Relaxed structures: P63mc CdS(10-10) on P63/mmc MoTe2(0001)

3 cells of CdS(10-10) on 8 of MoTe2(0001), with [0001] along [11-20]; the film is strained by +4.9% and −1.3% in the plane and −1.7% along its normal. The learned potential PET-MAD placed the film on the substrate, for up to three pairs of terminations. DFT then relaxed up to 6 Å on each side of the interface, with the rest of the substrate held and the rest of the film rigid, and the same atoms of each slab alone.

The interface (36 Cd, 32 Mo, 36 S and 64 Te atoms), relaxed in r2SCAN+rVV10:
168
Lattice="7.0916 0 0 0 12.2831 0 0 0 60.48" pbc="T T F"
Te 1.768 1.024 6.805
Te 5.314 1.024 6.805
Te 3.541 4.094 6.805
Te 7.087 4.094 6.805
Te 1.768 7.165 6.805
Te 5.314 7.165 6.805
Te 3.541 10.236 6.805
Te 7.087 10.236 6.805
Mo 3.539 2.048 8.595
Mo 7.085 2.048 8.595
Mo 1.766 5.119 8.595
Mo 5.312 5.119 8.595
Mo 3.539 8.19 8.595
Mo 7.085 8.19 8.595
Mo 1.766 11.26 8.595
Mo 5.312 11.26 8.595
Te 1.767 1.024 10.388
Te 5.313 1.024 10.388
Te 3.54 4.094 10.388
Te 7.086 4.094 10.388
Te 1.767 7.165 10.388
Te 5.313 7.165 10.388
Te 3.54 10.236 10.388
Te 7.086 10.236 10.388
Te 0 2.047 13.866
Te 3.546 2.047 13.866
Te 1.773 5.118 13.866
Te 5.319 5.118 13.866
Te 0 8.189 13.866
Te 3.546 8.189 13.866
Te 1.773 11.259 13.866
Te 5.319 11.259 13.866
Mo 1.773 1.024 15.662
Mo 5.319 1.024 15.662
Mo 0 4.094 15.662
Mo 3.546 4.094 15.662
Mo 1.773 7.165 15.662
Mo 5.319 7.165 15.662
Mo 0 10.236 15.662
Mo 3.546 10.236 15.662
Te 0 2.047 17.457
Te 3.546 2.047 17.457
Te 1.773 5.118 17.457
Te 5.319 5.118 17.457
Te 0 8.189 17.457
Te 3.546 8.189 17.457
Te 1.773 11.259 17.457
Te 5.319 11.259 17.457
Te 1.773 1.024 20.986
Te 5.319 1.024 20.986
Te 0 4.094 20.986
Te 3.546 4.094 20.986
Te 1.773 7.165 20.986
Te 5.319 7.165 20.986
Te 0 10.236 20.986
Te 3.546 10.236 20.986
Mo 0 2.047 22.781
Mo 3.546 2.047 22.781
Mo 1.773 5.118 22.781
Mo 5.319 5.118 22.781
Mo 0 8.189 22.781
Mo 3.546 8.189 22.781
Mo 1.773 11.259 22.781
Mo 5.319 11.259 22.781
Te 1.773 1.024 24.577
Te 5.319 1.024 24.577
Te 0 4.094 24.577
Te 3.546 4.094 24.577
Te 1.773 7.165 24.577
Te 5.319 7.165 24.577
Te 0 10.236 24.577
Te 3.546 10.236 24.577
Te 0.029 8.207 28.041
Te 3.559 8.206 28.027
Te 0.006 2.059 28.087
Te 3.564 2.055 28.081
Te 1.781 5.102 28.06
Te 5.324 5.128 28.068
Te 1.779 11.297 28.055
Te 5.321 11.278 28.064
Mo 1.811 7.159 29.824
Mo 5.33 7.207 29.829
Mo 3.533 10.238 29.837
Mo 0.02 10.257 29.841
Mo 1.79 1.045 29.874
Mo 5.328 1.03 29.882
Mo 0.003 4.113 29.872
Mo 3.551 4.101 29.867
Te 5.314 5.181 31.622
Te 0.056 8.196 31.591
Te 3.553 8.198 31.641
Te 5.309 11.23 31.622
Te 0.013 2.068 31.67
Te 3.564 2.062 31.681
Te 1.78 5.128 31.663
Te 1.779 11.276 31.658
S 5.964 0.1 34.756
S 5.962 4.146 34.77
S 5.875 8.273 34.768
Cd 1.278 4.185 35.12
Cd 1.27 0.074 35.16
Cd 1.179 8.272 35.219
S 2.525 2.131 35.884
S 2.495 6.239 35.899
Cd 5.114 6.197 35.924
S 2.496 10.303 35.908
Cd 5.112 10.344 35.928
Cd 5.143 2.12 35.96
Cd 1.599 2.134 38.295
S 6.122 2.123 38.331
Cd 1.583 6.224 38.315
S 6.106 6.218 38.305
Cd 1.583 10.323 38.322
S 6.106 10.314 38.306
S 2.574 0.085 39.458
Cd 5.156 0.074 39.462
S 2.575 4.18 39.458
Cd 5.156 4.169 39.462
S 2.575 8.274 39.458
Cd 5.156 8.263 39.462
Cd 1.61 0.077 41.817
S 6.121 0.083 41.822
Cd 1.61 4.171 41.817
S 6.121 4.177 41.822
Cd 1.61 8.266 41.817
S 6.121 8.272 41.822
S 2.574 2.133 42.992
Cd 5.156 2.122 42.996
S 2.575 6.227 42.992
Cd 5.156 6.216 42.996
S 2.575 10.321 42.992
Cd 5.156 10.31 42.996
Cd 1.61 2.124 45.351
S 6.121 2.13 45.355
Cd 1.61 6.218 45.351
S 6.121 6.224 45.355
Cd 1.61 10.313 45.351
S 6.121 10.319 45.355
S 2.574 0.085 46.525
Cd 5.156 0.074 46.529
S 2.575 4.18 46.525
Cd 5.156 4.169 46.529
S 2.575 8.274 46.525
Cd 5.156 8.263 46.529
Cd 1.61 0.077 48.884
S 6.121 0.083 48.889
Cd 1.61 4.171 48.884
S 6.121 4.177 48.889
Cd 1.61 8.266 48.884
S 6.121 8.272 48.889
Cd 5.109 2.129 49.997
Cd 5.109 6.223 49.997
Cd 5.109 10.318 49.997
S 2.539 2.126 50.074
S 2.539 6.221 50.074
S 2.539 10.315 50.074
S 6.018 2.131 52.408
S 6.018 6.225 52.408
S 6.018 10.319 52.408
Cd 1.568 2.128 52.494
Cd 1.568 6.223 52.494
Cd 1.568 10.317 52.494
Cd 4.671 0.083 52.983
Cd 4.671 4.177 52.983
Cd 4.671 8.271 52.983
S 2.365 0.081 53.697
S 2.365 4.175 53.697
S 2.365 8.27 53.697

The strained slab of P63mc CdS(10-10) alone (36 Cd and 36 S atoms), relaxed in r2SCAN+rVV10:
72
Lattice="7.0916 0 0 0 12.2831 0 0 0 33.6" pbc="T T F"
S 5.927 0.083 7.279
S 5.927 4.178 7.279
S 5.928 8.272 7.279
Cd 1.142 0.087 7.991
Cd 1.142 4.181 7.991
Cd 1.143 8.275 7.991
Cd 5.128 2.131 8.478
Cd 5.128 6.225 8.478
Cd 5.128 10.319 8.478
S 2.486 2.134 8.565
S 2.486 6.228 8.565
S 2.486 10.323 8.565
S 6.096 2.127 10.902
S 6.095 6.221 10.901
S 6.095 10.315 10.901
Cd 1.574 2.134 10.974
Cd 1.573 6.228 10.974
Cd 1.573 10.322 10.974
S 2.585 0.087 12.082
Cd 5.167 0.077 12.087
S 2.585 4.182 12.082
Cd 5.167 4.171 12.087
S 2.585 8.276 12.082
Cd 5.167 8.265 12.087
Cd 1.621 0.079 14.441
S 6.132 0.085 14.446
Cd 1.621 4.173 14.441
S 6.132 4.179 14.446
Cd 1.621 8.268 14.441
S 6.132 8.274 14.446
S 2.585 2.135 15.616
Cd 5.167 2.124 15.62
S 2.585 6.229 15.616
Cd 5.167 6.218 15.62
S 2.585 10.323 15.616
Cd 5.167 10.312 15.62
Cd 1.621 2.126 17.975
S 6.132 2.132 17.98
Cd 1.621 6.221 17.975
S 6.132 6.227 17.98
Cd 1.621 10.315 17.975
S 6.132 10.321 17.98
S 2.585 0.087 19.15
S 2.585 4.182 19.15
S 2.585 8.276 19.15
Cd 5.167 0.077 19.154
Cd 5.167 4.171 19.154
Cd 5.167 8.265 19.154
Cd 1.621 0.079 21.509
S 6.132 0.085 21.513
Cd 1.621 4.173 21.509
S 6.132 4.179 21.513
Cd 1.621 8.268 21.509
S 6.132 8.274 21.513
Cd 5.119 2.131 22.621
Cd 5.119 6.225 22.621
Cd 5.119 10.32 22.621
S 2.55 2.128 22.699
S 2.55 6.223 22.699
S 2.55 10.317 22.699
S 6.029 2.133 25.033
S 6.029 6.227 25.033
S 6.029 10.321 25.033
Cd 1.579 2.13 25.118
Cd 1.579 6.225 25.118
Cd 1.579 10.319 25.118
Cd 4.682 0.085 25.607
Cd 4.682 4.179 25.607
Cd 4.682 8.273 25.607
S 2.375 0.083 26.321
S 2.375 4.178 26.321
S 2.375 8.272 26.321
